Relaxed structures: P63/mmc Co(0001) on R3m MoS2(0001)

7 cells of Co(0001) on 4 of MoS2(0001), with [41-50] along [1-210]; the film is strained by −2.6% and −2.6% in the plane and +2.9% along its normal. The learned potential PET-MAD placed the film on the substrate, for up to three pairs of terminations. DFT then relaxed up to 6 Å on each side of the interface, with the rest of the substrate held and the rest of the film rigid, and the same atoms of each slab alone.

The interface (Co42Mo16S32), relaxed in r2SCAN+rVV10:
90
Lattice="6.3551 0 0 -3.1776 5.5037 0 0 0 48" pbc="T T F"
S 1.587 0.926 7.071
S 4.764 0.926 7.071
S -0.002 3.678 7.071
S 3.175 3.678 7.071
Mo -0.002 0.008 8.625
Mo 3.175 0.008 8.625
Mo -1.591 2.76 8.625
Mo 1.586 2.76 8.625
S 1.587 0.927 10.179
S 4.764 0.927 10.179
S -0.002 3.679 10.179
S 3.176 3.679 10.179
S 0 0 13.214
S 3.178 0 13.214
S -1.589 2.752 13.214
S 1.589 2.752 13.214
Mo 0 1.835 14.768
Mo 3.178 1.835 14.768
Mo -1.589 4.586 14.768
Mo 1.589 4.586 14.768
S 0 0 16.323
S 3.178 0 16.323
S -1.589 2.752 16.323
S 1.589 2.752 16.323
S 0 1.835 19.417
S 3.178 1.835 19.417
S -1.589 4.586 19.417
S 1.589 4.586 19.417
Mo 1.589 0.917 20.971
Mo 4.766 0.917 20.971
Mo 0 3.669 20.971
Mo 3.178 3.669 20.971
S 0 1.835 22.526
S 3.178 1.835 22.526
S -1.589 4.586 22.526
S 1.589 4.586 22.526
S 1.601 0.906 25.464
S 4.772 0.889 25.465
S -0.006 3.656 25.463
S 3.182 3.653 25.458
Mo 1.58 2.743 27.004
Mo 4.769 2.72 27.005
Mo -3.16 5.493 27.007
Mo 0.004 5.486 27.007
S 3.18 3.65 28.539
S 1.628 0.928 28.623
S 4.777 0.858 28.624
S -0.036 3.664 28.624
Co 2.67 1.279 30.744
Co 3.167 3.643 30.711
Co -0.897 4.398 30.744
Co 1.364 5.25 30.744
Co 0.467 0.502 30.769
Co 4.972 2.042 30.764
Co 0.877 2.879 30.764
Co 1.804 0.224 32.717
Co 4.06 1.024 32.714
Co -0.014 1.808 32.718
Co 2.258 2.594 32.706
Co -1.833 3.381 32.704
Co 0.446 4.173 32.715
Co 2.708 4.947 32.706
Co 0.445 0.5 34.792
Co 2.714 1.289 34.798
Co 4.984 2.073 34.791
Co 0.899 2.86 34.791
Co 3.169 3.646 34.797
Co -0.918 4.43 34.798
Co 1.355 5.218 34.797
Co 1.805 0.238 36.79
Co 4.075 1.024 36.79
Co -0.01 1.81 36.79
Co 2.259 2.597 36.79
Co -1.826 3.383 36.79
Co 0.444 4.169 36.79
Co 2.713 4.955 36.79
Co 0.444 0.5 38.849
Co 2.713 1.286 38.849
Co 4.983 2.073 38.849
Co 0.898 2.859 38.849
Co 3.167 3.645 38.849
Co -0.918 4.431 38.849
Co 1.352 5.218 38.849
Co 1.805 0.238 40.907
Co 4.075 1.024 40.907
Co -0.01 1.81 40.907
Co 2.259 2.597 40.907
Co -1.826 3.383 40.907
Co 0.444 4.169 40.907
Co 2.713 4.955 40.907

The strained slab of P63/mmc Co(0001) alone (Co42), relaxed in r2SCAN+rVV10:
42
Lattice="6.3551 0 0 -3.1776 5.5037 0 0 0 24" pbc="T T F"
Co 0.436 0.495 6.973
Co 2.706 1.281 6.973
Co 4.975 2.067 6.973
Co 0.89 2.853 6.973
Co 3.16 3.64 6.973
Co -0.926 4.426 6.973
Co 1.344 5.212 6.973
Co 1.796 0.23 8.935
Co 4.066 1.016 8.935
Co -0.02 1.802 8.935
Co 2.25 2.588 8.935
Co -1.836 3.375 8.935
Co 0.434 4.161 8.935
Co 2.704 4.947 8.935
Co 0.441 0.499 11.025
Co 2.711 1.285 11.025
Co 4.981 2.071 11.025
Co 0.895 2.858 11.025
Co 3.165 3.644 11.025
Co -0.92 4.43 11.025
Co 1.349 5.216 11.025
Co 1.803 0.236 13.029
Co 4.073 1.022 13.029
Co -0.013 1.809 13.029
Co 2.257 2.595 13.029
Co -1.828 3.381 13.029
Co 0.441 4.167 13.029
Co 2.711 4.954 13.029
Co 0.441 0.498 15.088
Co 2.711 1.284 15.088
Co 4.981 2.071 15.088
Co 0.895 2.857 15.088
Co 3.165 3.643 15.088
Co -0.92 4.429 15.088
Co 1.349 5.216 15.088
Co 1.803 0.236 17.147
Co 4.073 1.022 17.147
Co -0.013 1.809 17.147
Co 2.257 2.595 17.147
Co -1.828 3.381 17.147
Co 0.441 4.167 17.147
Co 2.711 4.954 17.147
